Relaxed structures from a DFT study of Ru(cyclo[CCHCHCHCHCH])(chd) adsorbed on Al-terminated RuAl(100)

They can include metastable forms and reference structures, such as a clean host or a free molecule. Learned potentials proposed many of the starting structures, and made any amorphous part.

A slab (Al72C12H13Ru55), relaxed in rev-vdW-DF2 with the first 72 atoms held:
152
Lattice="12.6974 0 0 0 12.6974 0 0 0 27.5" pbc="T T F"
Al 0 0 6
Al 4.233 0 6
Al 8.465 0 6
Al 2.116 2.116 6
Al 6.349 2.116 6
Al 10.581 2.116 6
Al 0 4.233 6
Al 4.233 4.233 6
Al 8.465 4.233 6
Al 2.116 6.349 6
Al 6.349 6.349 6
Al 10.581 6.349 6
Al 0 8.465 6
Al 4.233 8.465 6
Al 8.465 8.465 6
Al 2.116 10.581 6
Al 6.349 10.581 6
Al 10.581 10.581 6
Ru 2.116 0 7.496
Ru 6.349 0 7.496
Ru 10.581 0 7.496
Ru 0 2.116 7.496
Ru 4.233 2.116 7.496
Ru 8.465 2.116 7.496
Ru 2.116 4.233 7.496
Ru 6.349 4.233 7.496
Ru 10.581 4.233 7.496
Ru 0 6.349 7.496
Ru 4.233 6.349 7.496
Ru 8.465 6.349 7.496
Ru 2.116 8.465 7.496
Ru 6.349 8.465 7.496
Ru 10.581 8.465 7.496
Ru 0 10.581 7.496
Ru 4.233 10.581 7.496
Ru 8.465 10.581 7.496
Al 0 0 8.993
Al 4.233 0 8.993
Al 8.465 0 8.993
Al 2.116 2.116 8.993
Al 6.349 2.116 8.993
Al 10.581 2.116 8.993
Al 0 4.233 8.993
Al 4.233 4.233 8.993
Al 8.465 4.233 8.993
Al 2.116 6.349 8.993
Al 6.349 6.349 8.993
Al 10.581 6.349 8.993
Al 0 8.465 8.993
Al 4.233 8.465 8.993
Al 8.465 8.465 8.993
Al 2.116 10.581 8.993
Al 6.349 10.581 8.993
Al 10.581 10.581 8.993
Ru 2.116 0 10.489
Ru 6.349 0 10.489
Ru 10.581 0 10.489
Ru 0 2.116 10.489
Ru 4.233 2.116 10.489
Ru 8.465 2.116 10.489
Ru 2.116 4.233 10.489
Ru 6.349 4.233 10.489
Ru 10.581 4.233 10.489
Ru 0 6.349 10.489
Ru 4.233 6.349 10.489
Ru 8.465 6.349 10.489
Ru 2.116 8.465 10.489
Ru 6.349 8.465 10.489
Ru 10.581 8.465 10.489
Ru 0 10.581 10.489
Ru 4.233 10.581 10.489
Ru 8.465 10.581 10.489
Al 0.001 0.003 11.957
Al 4.231 0.003 11.956
Al 2.116 2.115 11.959
Al 6.345 2.114 11.953
Al 10.585 2.114 11.954
Al 0.004 4.232 11.955
Al 4.228 4.233 11.955
Al 8.464 4.235 11.957
Al 2.116 6.351 11.964
Al 6.351 6.356 11.966
Al 10.581 6.356 11.964
Al 0.002 8.462 11.959
Al 4.235 8.461 11.96
Al 8.464 8.466 11.972
Al 2.114 10.581 11.954
Al 6.355 10.581 11.959
Al 10.575 10.584 11.959
Al 8.465 12.686 11.967
Ru 2.116 0 13.538
Ru 6.349 0.004 13.524
Ru 10.58 0.004 13.528
Ru 4.238 2.117 13.547
Ru 8.464 2.134 13.525
Ru 12.69 2.117 13.548
Ru 2.118 4.231 13.525
Ru 6.351 4.242 13.486
Ru 10.578 4.243 13.482
Ru 4.253 6.349 13.54
Ru 8.467 6.347 13.465
Ru 12.678 6.35 13.542
Ru 2.12 8.467 13.541
Ru 6.363 8.455 13.523
Ru 10.572 8.46 13.513
Ru 0.002 10.582 13.528
Ru 4.227 10.581 13.522
Ru 8.464 10.548 13.573
Al 8.463 0.008 14.778
Al 2.116 2.122 14.779
Al 6.372 2.137 14.78
Al 10.556 2.138 14.781
Al 4.251 4.241 14.771
Al 12.68 4.242 14.768
Al 2.117 6.345 14.772
Al 4.261 8.461 14.779
Al 12.678 8.461 14.775
Al 2.115 10.581 14.782
Al 6.339 10.576 14.765
Al 10.582 10.573 14.771
Al 4.24 12.694 14.781
Al 12.689 12.695 14.784
Al 8.462 4.26 14.856
Al 6.407 6.338 14.908
Al 10.543 6.343 14.904
Al 8.481 8.374 14.935
Ru 8.552 6.215 16.505
H 7.607 9.201 16.896
C 8.518 4.137 17.054
H 10.671 3.882 17.164
C 8.329 8.424 17.211
H 10.051 9.767 17.153
H 6.362 4 17.273
C 9.704 3.414 17.372
C 7.311 3.479 17.43
H 11.398 7.873 17.385
C 9.596 9.018 17.832
C 9.691 2.132 17.934
C 7.287 2.194 17.984
C 7.668 7.417 18.047
C 8.478 1.495 18.211
H 10.637 1.629 18.154
H 6.327 1.738 18.244
C 9.914 6.561 18.235
C 10.601 7.908 18.154
H 6.596 7.434 18.255
H 10.562 5.727 18.522
H 8.461 0.488 18.633
C 8.545 6.48 18.655
H 9.321 9.572 18.747
H 11.115 8.124 19.111
H 8.164 5.668 19.276

A slab (Al72C12H13Ru55), relaxed in rev-vdW-DF2 with the first 72 atoms held:
152
Lattice="12.6974 0 0 0 12.6974 0 0 0 27.5" pbc="T T F"
Al 0 0 6
Al 4.233 0 6
Al 8.465 0 6
Al 2.116 2.116 6
Al 6.349 2.116 6
Al 10.581 2.116 6
Al 0 4.233 6
Al 4.233 4.233 6
Al 8.465 4.233 6
Al 2.116 6.349 6
Al 6.349 6.349 6
Al 10.581 6.349 6
Al 0 8.465 6
Al 4.233 8.465 6
Al 8.465 8.465 6
Al 2.116 10.581 6
Al 6.349 10.581 6
Al 10.581 10.581 6
Ru 2.116 0 7.496
Ru 6.349 0 7.496
Ru 10.581 0 7.496
Ru 0 2.116 7.496
Ru 4.233 2.116 7.496
Ru 8.465 2.116 7.496
Ru 2.116 4.233 7.496
Ru 6.349 4.233 7.496
Ru 10.581 4.233 7.496
Ru 0 6.349 7.496
Ru 4.233 6.349 7.496
Ru 8.465 6.349 7.496
Ru 2.116 8.465 7.496
Ru 6.349 8.465 7.496
Ru 10.581 8.465 7.496
Ru 0 10.581 7.496
Ru 4.233 10.581 7.496
Ru 8.465 10.581 7.496
Al 0 0 8.993
Al 4.233 0 8.993
Al 8.465 0 8.993
Al 2.116 2.116 8.993
Al 6.349 2.116 8.993
Al 10.581 2.116 8.993
Al 0 4.233 8.993
Al 4.233 4.233 8.993
Al 8.465 4.233 8.993
Al 2.116 6.349 8.993
Al 6.349 6.349 8.993
Al 10.581 6.349 8.993
Al 0 8.465 8.993
Al 4.233 8.465 8.993
Al 8.465 8.465 8.993
Al 2.116 10.581 8.993
Al 6.349 10.581 8.993
Al 10.581 10.581 8.993
Ru 2.116 0 10.489
Ru 6.349 0 10.489
Ru 10.581 0 10.489
Ru 0 2.116 10.489
Ru 4.233 2.116 10.489
Ru 8.465 2.116 10.489
Ru 2.116 4.233 10.489
Ru 6.349 4.233 10.489
Ru 10.581 4.233 10.489
Ru 0 6.349 10.489
Ru 4.233 6.349 10.489
Ru 8.465 6.349 10.489
Ru 2.116 8.465 10.489
Ru 6.349 8.465 10.489
Ru 10.581 8.465 10.489
Ru 0 10.581 10.489
Ru 4.233 10.581 10.489
Ru 8.465 10.581 10.489
Al 2.121 2.116 11.955
Al 6.344 2.116 11.955
Al 10.581 2.119 11.957
Al 0 4.239 11.964
Al 4.233 4.235 11.964
Al 8.467 4.24 11.966
Al 2.118 6.346 11.959
Al 6.351 6.345 11.96
Al 10.58 6.35 11.971
Al 4.231 8.464 11.954
Al 8.471 8.464 11.96
Al 12.691 8.467 11.959
Al 2.117 10.584 11.957
Al 6.347 10.585 11.956
Al 10.582 10.569 11.967
Al 0.003 12.695 11.954
Al 4.232 12.696 11.959
Al 8.461 12.695 11.953
Ru 2.11 0.001 13.548
Ru 6.354 0.001 13.547
Ru 10.58 0.018 13.525
Ru 4.234 2.115 13.525
Ru 8.467 2.126 13.486
Ru 12.694 2.127 13.482
Ru 2.097 4.233 13.542
Ru 6.37 4.232 13.54
Ru 10.584 4.231 13.465
Ru 8.48 6.339 13.523
Ru 12.688 6.343 13.513
Ru 4.237 6.351 13.54
Ru 2.118 8.465 13.528
Ru 6.343 8.465 13.522
Ru 4.232 10.581 13.538
Ru 8.465 10.585 13.524
Ru 12.696 10.585 13.528
Ru 10.58 8.432 13.574
Al 4.232 0.005 14.779
Al 8.488 0.021 14.781
Al 12.672 0.022 14.78
Al 2.099 2.126 14.768
Al 6.367 2.125 14.771
Al 4.233 4.229 14.772
Al 2.097 6.345 14.775
Al 6.377 6.345 14.779
Al 0.001 8.457 14.77
Al 4.232 8.464 14.782
Al 8.456 8.46 14.766
Al 2.108 10.579 14.784
Al 6.356 10.578 14.781
Al 10.58 10.589 14.778
Al 10.578 2.144 14.856
Al 8.524 4.223 14.909
Al 12.66 4.227 14.903
Al 10.597 6.257 14.935
Ru 10.671 4.1 16.505
H 9.738 7.088 16.904
C 10.624 2.022 17.054
H 12.185 7.646 17.146
H 0.077 1.749 17.17
C 10.459 6.308 17.214
H 8.465 1.902 17.266
C 11.803 1.289 17.377
C 9.41 1.374 17.427
H 0.831 5.749 17.369
C 11.732 6.898 17.827
C 11.777 0.009 17.942
C 9.373 0.09 17.983
C 9.801 5.302 18.054
C 0.039 5.786 18.143
C 12.047 4.44 18.226
C 10.558 12.08 18.216
H 0.021 12.197 18.166
H 8.409 12.34 18.241
H 8.731 5.322 18.269
H 12.695 3.604 18.508
H 10.531 11.075 18.641
C 10.681 4.362 18.654
H 11.464 7.453 18.744
H 0.559 5.999 19.096
H 10.301 3.551 19.278

A slab (Al72C12H13Ru55), relaxed in rev-vdW-DF2 with the first 72 atoms held:
152
Lattice="12.6974 0 0 0 12.6974 0 0 0 27.5" pbc="T T F"
Al 0 0 6
Al 4.233 0 6
Al 8.465 0 6
Al 2.116 2.116 6
Al 6.349 2.116 6
Al 10.581 2.116 6
Al 0 4.233 6
Al 4.233 4.233 6
Al 8.465 4.233 6
Al 2.116 6.349 6
Al 6.349 6.349 6
Al 10.581 6.349 6
Al 0 8.465 6
Al 4.233 8.465 6
Al 8.465 8.465 6
Al 2.116 10.581 6
Al 6.349 10.581 6
Al 10.581 10.581 6
Ru 2.116 0 7.496
Ru 6.349 0 7.496
Ru 10.581 0 7.496
Ru 0 2.116 7.496
Ru 4.233 2.116 7.496
Ru 8.465 2.116 7.496
Ru 2.116 4.233 7.496
Ru 6.349 4.233 7.496
Ru 10.581 4.233 7.496
Ru 0 6.349 7.496
Ru 4.233 6.349 7.496
Ru 8.465 6.349 7.496
Ru 2.116 8.465 7.496
Ru 6.349 8.465 7.496
Ru 10.581 8.465 7.496
Ru 0 10.581 7.496
Ru 4.233 10.581 7.496
Ru 8.465 10.581 7.496
Al 0 0 8.993
Al 4.233 0 8.993
Al 8.465 0 8.993
Al 2.116 2.116 8.993
Al 6.349 2.116 8.993
Al 10.581 2.116 8.993
Al 0 4.233 8.993
Al 4.233 4.233 8.993
Al 8.465 4.233 8.993
Al 2.116 6.349 8.993
Al 6.349 6.349 8.993
Al 10.581 6.349 8.993
Al 0 8.465 8.993
Al 4.233 8.465 8.993
Al 8.465 8.465 8.993
Al 2.116 10.581 8.993
Al 6.349 10.581 8.993
Al 10.581 10.581 8.993
Ru 2.116 0 10.489
Ru 6.349 0 10.489
Ru 10.581 0 10.489
Ru 0 2.116 10.489
Ru 4.233 2.116 10.489
Ru 8.465 2.116 10.489
Ru 2.116 4.233 10.489
Ru 6.349 4.233 10.489
Ru 10.581 4.233 10.489
Ru 0 6.349 10.489
Ru 4.233 6.349 10.489
Ru 8.465 6.349 10.489
Ru 2.116 8.465 10.489
Ru 6.349 8.465 10.489
Ru 10.581 8.465 10.489
Ru 0 10.581 10.489
Ru 4.233 10.581 10.489
Ru 8.465 10.581 10.489
Al 6.335 2.116 11.949
Al 10.582 2.129 11.941
Al 2.128 2.117 11.95
Al 0 4.245 11.965
Al 4.231 4.237 11.963
Al 8.465 4.245 11.965
Al 2.114 6.345 11.961
Al 6.355 6.345 11.961
Al 10.581 6.368 11.988
Al 4.231 8.464 11.953
Al 8.48 8.465 11.974
Al 12.683 8.469 11.973
Al 10.582 10.543 11.984
Al 2.112 10.585 11.962
Al 6.352 10.586 11.961
Al 0.018 12.688 11.954
Al 4.232 12.694 11.965
Al 8.446 12.686 11.952
Ru 10.579 12.692 13.427
Ru 0.011 2.116 13.46
Ru 4.232 2.118 13.521
Ru 8.451 2.108 13.456
Ru 2.098 4.234 13.539
Ru 6.364 4.233 13.537
Ru 10.58 4.23 13.466
Ru 8.487 6.34 13.542
Ru 12.682 6.343 13.531
Ru 4.235 6.351 13.544
Ru 2.117 8.463 13.521
Ru 6.344 8.462 13.514
Ru 4.231 10.579 13.539
Ru 8.483 10.598 13.534
Ru 12.678 10.599 13.539
Ru 2.103 0.003 13.551
Ru 6.36 0.002 13.551
Ru 10.581 8.462 13.627
Al 4.232 0.005 14.777
Al 12.638 0.026 14.85
Al 2.099 2.124 14.767
Al 6.363 2.122 14.765
Al 10.573 2.08 14.757
Al 4.231 4.228 14.774
Al 2.094 6.345 14.779
Al 6.377 6.346 14.78
Al 0.007 8.474 14.787
Al 4.232 8.466 14.782
Al 8.451 8.475 14.779
Al 2.092 10.581 14.773
Al 6.372 10.579 14.77
Al 8.52 0.02 14.858
Al 8.513 4.193 14.883
Al 12.654 4.207 14.893
Al 10.602 6.237 14.964
Al 10.578 10.675 14.982
Ru 10.627 3.943 16.484
C 10.61 1.771 16.788
H 9.829 7.014 16.913
C 10.561 11.511 17.035
C 9.395 1.029 17.091
C 11.803 0.982 17.083
C 10.466 6.16 17.227
C 9.343 12.339 17.204
C 11.796 12.296 17.222
H 0.047 1.514 17.257
H 8.475 1.597 17.267
H 12.304 7.326 17.325
H 0.756 5.318 17.647
H 10.541 10.577 17.618
H 12.694 11.791 17.589
H 8.433 11.87 17.592
C 9.661 5.169 17.944
H 8.575 5.254 18.028
C 11.729 6.622 17.955
C 11.797 4.134 18.338
C 12.599 5.419 18.342
C 10.391 4.147 18.614
H 12.347 3.243 18.655
H 11.434 7.188 18.857
H 9.883 3.349 19.157
H 0.344 5.578 19.344

A slab (Al72C12H13Ru55), relaxed in rev-vdW-DF2 with the first 72 atoms held:
152
Lattice="12.6974 0 0 0 12.6974 0 0 0 27.5" pbc="T T F"
Al 0 0 6
Al 4.233 0 6
Al 8.465 0 6
Al 2.116 2.116 6
Al 6.349 2.116 6
Al 10.581 2.116 6
Al 0 4.233 6
Al 4.233 4.233 6
Al 8.465 4.233 6
Al 2.116 6.349 6
Al 6.349 6.349 6
Al 10.581 6.349 6
Al 0 8.465 6
Al 4.233 8.465 6
Al 8.465 8.465 6
Al 2.116 10.581 6
Al 6.349 10.581 6
Al 10.581 10.581 6
Ru 2.116 0 7.496
Ru 6.349 0 7.496
Ru 10.581 0 7.496
Ru 0 2.116 7.496
Ru 4.233 2.116 7.496
Ru 8.465 2.116 7.496
Ru 2.116 4.233 7.496
Ru 6.349 4.233 7.496
Ru 10.581 4.233 7.496
Ru 0 6.349 7.496
Ru 4.233 6.349 7.496
Ru 8.465 6.349 7.496
Ru 2.116 8.465 7.496
Ru 6.349 8.465 7.496
Ru 10.581 8.465 7.496
Ru 0 10.581 7.496
Ru 4.233 10.581 7.496
Ru 8.465 10.581 7.496
Al 0 0 8.993
Al 4.233 0 8.993
Al 8.465 0 8.993
Al 2.116 2.116 8.993
Al 6.349 2.116 8.993
Al 10.581 2.116 8.993
Al 0 4.233 8.993
Al 4.233 4.233 8.993
Al 8.465 4.233 8.993
Al 2.116 6.349 8.993
Al 6.349 6.349 8.993
Al 10.581 6.349 8.993
Al 0 8.465 8.993
Al 4.233 8.465 8.993
Al 8.465 8.465 8.993
Al 2.116 10.581 8.993
Al 6.349 10.581 8.993
Al 10.581 10.581 8.993
Ru 2.116 0 10.489
Ru 6.349 0 10.489
Ru 10.581 0 10.489
Ru 0 2.116 10.489
Ru 4.233 2.116 10.489
Ru 8.465 2.116 10.489
Ru 2.116 4.233 10.489
Ru 6.349 4.233 10.489
Ru 10.581 4.233 10.489
Ru 0 6.349 10.489
Ru 4.233 6.349 10.489
Ru 8.465 6.349 10.489
Ru 2.116 8.465 10.489
Ru 6.349 8.465 10.489
Ru 10.581 8.465 10.489
Ru 0 10.581 10.489
Ru 4.233 10.581 10.489
Ru 8.465 10.581 10.489
Al 2.114 10.594 11.949
Al 4.236 0.01 11.954
Al 8.465 0.001 11.959
Al 12.694 -0.001 11.959
Al 2.117 2.127 11.97
Al 6.349 2.114 11.957
Al 10.582 2.113 11.957
Al 0.006 4.23 11.962
Al 4.225 4.231 11.964
Al 8.466 4.232 11.954
Al 2.118 6.337 11.963
Al 6.351 6.354 11.961
Al 10.579 6.35 11.958
Al 4.244 8.457 11.958
Al 8.456 8.462 11.969
Al 12.684 8.457 11.96
Al 6.359 10.579 11.956
Al 10.582 10.581 11.959
Ru 2.117 8.477 13.403
Ru 6.341 0.001 13.548
Ru 0.002 2.116 13.53
Ru 4.232 2.114 13.535
Ru 8.467 2.115 13.539
Ru 6.352 4.231 13.524
Ru 10.579 4.232 13.528
Ru 8.463 6.346 13.539
Ru 0.009 6.354 13.517
Ru 4.228 6.361 13.517
Ru 10.595 8.462 13.54
Ru 0.015 10.559 13.505
Ru 4.234 10.578 13.466
Ru 8.464 10.582 13.523
Ru 2.12 12.677 13.53
Ru 10.588 12.695 13.549
Ru 2.115 4.261 13.578
Ru 6.314 8.465 13.57
Al 2.118 2.103 14.783
Al 6.343 2.12 14.784
Al 10.59 2.118 14.784
Al 4.239 4.249 14.776
Al 8.465 4.233 14.782
Al 12.695 4.244 14.784
Al 6.327 6.346 14.785
Al 10.598 6.352 14.778
Al 8.462 8.468 14.774
Al 6.327 10.579 14.771
Al 10.596 10.568 14.769
Al 0.025 12.678 14.777
Al 4.21 12.671 14.793
Al 8.463 12.691 14.779
Al 2.123 6.466 14.861
Al 0.055 8.458 14.902
Al 4.129 8.492 14.905
Al 2.139 10.545 14.866
Ru 2.058 8.587 16.506
H 2.383 5.591 17.058
C 2.228 10.672 17.079
H 4.397 10.731 17.197
H 4.437 7.057 17.341
H 0.095 11.02 17.276
C 2.325 6.622 17.442
C 3.475 11.289 17.39
C 1.089 11.449 17.443
H 0.126 6.718 17.621
C 3.488 7.427 17.754
C 1.079 7.191 17.875
C 3.577 12.575 17.938
C 1.178 0.03 18.001
H 4.565 0.294 18.154
C 2.426 0.62 18.223
H 0.263 0.571 18.26
C 1.185 8.44 18.546
H 2.503 1.624 18.644
H 0.251 8.984 18.719
C 3.613 8.073 19.119
H 4.401 8.843 19.084
C 2.275 8.688 19.57
H 2.38 9.773 19.723
H 3.961 7.317 19.85
H 1.963 8.267 20.543
